Relaxed structures: Pnma YF3(111) on C2/m As2Te3(001)

1 cell of YF3(111) on 2 of As2Te3(001), with [10-1] along [1-10]; the film is strained by +1.6% and −2.5% in the plane and +0.4% along its normal. The learned potential PET-MAD placed the film on the substrate, for up to three pairs of terminations. DFT then relaxed up to 6 Å on each side of the interface, with the rest of the substrate held and the rest of the film rigid, and the same atoms of each slab alone.

The interface (24 As, 72 F, 36 Te and 24 Y atoms), relaxed in r2SCAN+rVV10:
156
Lattice="2.0108 7.3267 0 -8.0433 0 0 0 0 64" pbc="T T F"
As -6.018 6.978 7.435
As -1.996 6.978 7.435
Te -4.019 2.103 8.282
Te 0.003 2.103 8.282
Te -4.008 5.908 8.872
Te 0.014 5.908 8.872
As -6.036 1.299 10.251
As -2.014 1.299 10.251
Te -6.032 3.805 11.347
Te -2.01 3.805 11.347
Te -4.023 0.297 12.003
Te -0.002 0.297 12.003
As -4.022 2.824 13.1
As 0 2.824 13.1
Te -4.022 5.442 14.559
Te 0 5.442 14.559
Te -6.032 1.92 15.031
Te -2.011 1.92 15.031
As -6.032 4.353 16.057
As -2.011 4.353 16.057
As -4.022 0.545 17.311
As 0 0.545 17.311
Te -4.022 2.978 18.337
Te 0 2.978 18.337
Te -4.022 6.782 18.809
Te 0 6.782 18.809
As -6.032 2.074 20.269
As -2.011 2.074 20.269
Te -6.032 4.606 21.354
Te -2.011 4.606 21.354
Te -4.022 1.101 22.004
Te 0 1.101 22.004
As -4.022 3.634 23.089
As 0 3.634 23.089
Te -4.022 6.252 24.549
Te 0 6.252 24.549
Te -6.032 2.729 25.021
Te -2.011 2.729 25.021
As -6.032 5.162 26.047
As -2.011 5.162 26.047
As -4.022 1.354 27.301
As 0 1.354 27.301
Te -4.022 3.788 28.327
Te 0 3.788 28.327
Te -6.032 0.265 28.799
Te -2.011 0.265 28.799
As -6.033 2.883 30.258
As -2.011 2.883 30.258
Te -6.043 5.391 31.396
Te -2.003 5.389 31.416
Te -4.014 1.87 31.95
Te 0.012 1.866 31.983
As -3.964 4.38 33.064
As 0.002 4.327 33.166
Te -3.965 7.055 34.336
Te -0.053 7.043 34.484
Te -2.022 3.488 35.013
Te -6.028 3.592 35.108
As -5.96 6.086 35.837
As -2.055 5.934 35.907
F -6.506 1.236 37.449
F 0.134 5.114 37.798
F -3.501 0.379 38.045
F -4.575 2.94 38.12
F -0.576 2.069 38.423
Y -6.691 3.353 38.43
F -2.291 4.224 38.605
Y -7.446 0.038 38.94
Y -2.755 2.147 39.143
F -1.515 0.002 39.432
F -5.677 5.141 39.377
Y -1.28 5.958 39.48
F -3.563 6.39 39.702
F -6.394 1.765 40.03
F -0.034 4.087 40.108
F -3.809 0.688 40.572
F -4.078 3.199 40.649
F -5.644 7.093 41.136
F -1.523 2.127 41.18
F -2.228 4.847 41.277
Y -4.433 5.232 41.601
F -0.093 6.098 41.725
F -6.202 3.87 41.816
Y -5.169 1.793 42.044
Y -0.391 3.925 42.346
F -7.389 1.86 42.571
F -3.422 6.928 42.654
Y -1.105 0.476 42.774
F -3.326 0.91 43.09
F -4.048 3.574 43.185
F -5.882 5.932 43.294
F -1.514 2.515 43.751
F -1.798 5.007 43.822
F -5.474 1.59 44.278
F 0.733 3.952 44.388
F 0.009 6.619 44.496
Y -2.217 7.05 44.806
F 0.115 0.594 44.908
F -3.971 5.672 45.008
Y -2.93 3.602 45.206
Y -6.189 5.741 45.555
F -5.148 3.673 45.756
F -3.201 1.426 45.852
Y -6.901 2.294 45.956
F -1.085 2.726 46.267
F -1.812 5.395 46.374
F -5.657 0.427 46.483
F 0.722 4.336 46.94
F 0.438 6.828 47.011
F -3.237 3.412 47.467
F -5.074 5.774 47.577
F 0.234 1.114 47.685
Y -1.992 1.544 47.995
F -5.692 2.415 48.098
F -3.746 0.167 48.197
Y -0.694 5.424 48.395
Y -5.964 0.236 48.745
F -2.912 5.494 48.945
F -0.965 3.247 49.042
Y -4.665 4.116 49.145
F 1.151 4.547 49.456
F 0.424 7.216 49.563
F -3.421 2.248 49.672
F -5.085 6.157 50.13
F -7.379 1.322 50.201
F -1.001 5.233 50.657
F -4.848 0.268 50.767
F -5.573 2.935 50.874
Y 0.255 3.36 51.19
F -3.466 4.236 51.297
F -1.511 1.971 51.386
Y 1.547 7.225 51.616
Y -3.737 2.05 51.912
F 1.24 5.069 52.215
F -0.692 7.296 52.151
Y -2.468 5.935 52.358
F -4.666 6.311 52.711
F -7.377 1.708 52.785
F -1.245 4.069 52.817
F -4.814 0.643 53.334
F -5.097 3.156 53.398
F -2.519 2.085 53.922
F 1.179 7.051 53.864
F -3.329 4.766 54.271
F 0.667 3.861 54.556
Y -5.595 5.23 54.577
F -1.241 6.01 54.581
Y -6.123 1.713 54.846
Y -1.456 3.779 54.998
F -4.611 6.969 55.425
Y -2.225 0.484 55.488
F -0.279 1.77 55.487
F -4.313 0.895 55.924
F -5.36 3.496 55.949
F 0.862 6.089 56.242
F -2.323 2.582 56.543

The strained slab of Pnma YF3(111) alone (72 F and 24 Y atoms), relaxed in r2SCAN+rVV10:
96
Lattice="2.0108 7.3267 0 -8.0433 0 0 0 0 33.6" pbc="T T F"
F -6.591 1.281 7.257
F 0.239 5.082 7.58
F -3.541 0.334 7.845
F -4.609 2.945 7.894
F -0.599 2.077 8.308
Y -6.7 3.361 8.294
F -2.29 4.194 8.389
Y -7.451 0.067 8.788
Y -2.795 2.122 8.941
F -5.66 5.161 9.193
Y -1.295 5.935 9.224
F 0.485 7.303 9.23
F -3.568 6.4 9.517
F -6.391 1.762 9.867
F -0.032 4.106 9.932
F -3.817 0.684 10.387
F -4.093 3.2 10.451
F -1.537 2.126 10.997
F -5.65 7.101 10.963
F -2.232 4.856 11.077
Y -4.432 5.235 11.422
F -6.203 3.874 11.63
F -0.093 6.1 11.564
Y -5.168 1.795 11.874
Y -0.402 3.936 12.167
F -7.395 1.868 12.392
F -3.428 6.931 12.479
Y -1.115 0.48 12.598
F -3.335 0.913 12.916
F -4.057 3.576 13.01
F -5.892 5.934 13.118
F -1.523 2.517 13.576
F -1.807 5.008 13.647
F -5.483 1.592 14.103
F 0.724 3.954 14.213
F 0 6.621 14.321
Y -2.226 7.051 14.63
F 0.106 0.595 14.733
F -3.981 5.674 14.832
Y -2.939 3.604 15.03
Y -6.198 5.743 15.38
F -5.157 3.675 15.581
F -3.211 1.428 15.677
Y -6.911 2.296 15.781
F -1.094 2.728 16.092
F -1.821 5.397 16.199
F -5.666 0.429 16.308
F 0.713 4.338 16.765
F 0.429 6.83 16.836
F -3.247 3.413 17.292
F -5.083 5.775 17.402
F 0.225 1.115 17.51
Y -2.001 1.546 17.82
F -5.702 2.416 17.922
F -3.755 0.169 18.022
Y -0.703 5.425 18.22
Y -5.973 0.237 18.569
F -2.921 5.496 18.77
F -0.974 3.249 18.866
Y -4.674 4.117 18.97
F 1.142 4.549 19.281
F 0.415 7.218 19.388
F -3.43 2.25 19.497
F -7.389 1.324 20.026
F -5.094 6.159 19.954
F -1.01 5.235 20.482
F -4.857 0.27 20.591
F -5.582 2.937 20.699
Y 0.245 3.362 21.015
F -3.475 4.238 21.122
F -1.52 1.973 21.211
Y 1.538 7.227 21.441
Y -3.746 2.052 21.737
F 1.231 5.071 22.04
F -0.702 7.298 21.976
Y -2.477 5.936 22.183
F -4.675 6.313 22.536
F -7.387 1.71 22.61
F -1.255 4.07 22.641
F -4.823 0.645 23.159
F -5.106 3.158 23.222
F -2.528 2.087 23.746
F 1.169 7.053 23.689
F -3.338 4.768 24.096
F 0.658 3.863 24.381
Y -5.605 5.231 24.402
F -1.25 6.011 24.406
Y -6.132 1.715 24.67
Y -1.465 3.781 24.822
F -4.62 6.971 25.25
Y -2.234 0.486 25.313
F -0.288 1.772 25.312
F -4.322 0.896 25.749
F -5.369 3.498 25.773
F 0.853 6.091 26.066
F -2.332 2.584 26.368
